Relaxed point defects in LuIr7 (Fm-3m)

Each is one defect in a periodic cell, named by the atoms that it adds and removes. Nearby atoms may have rearranged, and its site needn't be the most stable one. Unless it was free, the lattice is the bulk crystal's, which may come from another functional.

One Lu vacancy (Ir42Lu5), relaxed in r2SCAN:
47
Lattice="7.816 3.908 -3.908 3.908 -7.816 -3.908 -7.816 3.908 -3.908" pbc="T T T"
Ir 2.036 -0.003 -9.851
Ir 5.78 -0.004 -9.847
Ir -2.036 -2.035 -7.819
Ir 1.955 -1.968 -7.817
Ir 5.864 -1.961 -7.816
Lu 0 -0.032 -7.848
Ir 3.914 0.009 -7.823
Ir 1.942 1.953 -7.822
Ir 0.006 3.915 -7.825
Ir 1.872 5.939 -7.812
Ir 1.952 -3.908 -5.869
Ir 5.861 -3.909 -5.876
Ir -3.908 -2.034 -5.942
Ir 7.817 -1.952 -5.853
Ir -0.001 -1.945 -5.86
Ir -1.942 -0.006 -5.863
Ir 1.954 0 -5.862
Ir 5.85 0.006 -5.862
Ir 0 1.941 -5.875
Ir 3.909 1.945 -5.864
Ir -3.909 1.952 -5.871
Ir 1.956 3.908 -5.855
Ir -0.007 5.945 -5.945
Ir 3.908 -1.941 -5.849
Ir -1.953 3.909 -5.848
Ir 2.036 -5.939 -3.912
Lu 0 -3.908 -3.908
Ir 3.902 -3.915 -3.899
Ir -1.954 -1.954 -3.908
Ir 1.966 -1.953 -3.902
Ir 5.862 -1.954 -3.908
Lu -3.908 0 -3.908
Ir -0.006 -0.009 -3.901
Lu 3.908 0.032 -3.876
Ir -1.956 1.961 -3.908
Ir 1.953 1.968 -3.907
Ir 5.944 2.035 -3.905
Ir -3.913 3.902 -3.902
Lu 0 3.908 -3.908
Ir 3.913 3.914 -3.914
Ir 1.954 -3.908 -1.954
Ir -3.908 1.954 -1.954
Ir 3.908 1.954 -1.954
Ir 0 -1.874 -1.874
Ir -1.872 0.004 -1.877
Ir 1.872 0.003 -1.873
Ir 0.007 1.871 -1.871

One Ir vacancy (Ir41Lu6), relaxed in r2SCAN:
47
Lattice="7.816 3.908 -3.908 3.908 -7.816 -3.908 -7.816 3.908 -3.908" pbc="T T T"
Ir 3.905 -1.948 -9.772
Ir 1.922 0.016 -9.737
Ir 1.954 -1.952 -7.817
Ir 5.865 -1.951 -7.82
Ir -1.922 -1.921 -7.8
Ir 9.732 -1.922 -7.808
Lu 0 0 -7.816
Ir 3.905 -0.006 -7.81
Ir 1.922 1.921 -7.832
Ir -1.954 1.952 -7.815
Ir 0.013 3.924 -7.81
Lu -3.908 -3.784 -7.692
Ir 3.911 -5.864 -5.856
Ir 1.951 -3.912 -5.859
Ir 5.862 -3.909 -5.86
Ir -0.012 -1.954 -5.862
Ir 3.908 -1.954 -5.862
Ir 7.828 -1.954 -5.862
Ir -1.922 -0.016 -5.895
Ir 1.954 0.001 -5.865
Ir 5.865 0.004 -5.865
Ir 9.732 -0.008 -5.894
Ir -3.905 1.948 -5.86
Ir 0 1.956 -5.86
Ir 3.905 1.956 -5.868
Ir -1.954 3.908 -5.862
Ir 1.956 3.905 -5.88
Ir -1.916 -3.9 -5.83
Lu -3.908 -0.124 -4.032
Lu 0 -3.908 -3.908
Ir 3.911 -3.902 -3.914
Ir -1.916 -1.986 -3.916
Ir 1.951 -1.957 -3.904
Ir -0.013 0.006 -3.892
Lu 3.908 0.002 -3.906
Ir -1.956 1.936 -3.911
Ir -5.862 1.954 -3.908
Ir 1.954 1.954 -3.908
Ir 5.864 1.972 -3.905
Ir -3.921 3.892 -3.914
Lu 0 3.906 -3.91
Ir 3.921 3.902 -3.924
Ir -1.954 0 -1.954
Ir -3.908 1.921 -1.987
Ir 3.908 1.952 -1.956
Ir 0 -1.921 -1.921
Ir 1.952 0.003 -1.936
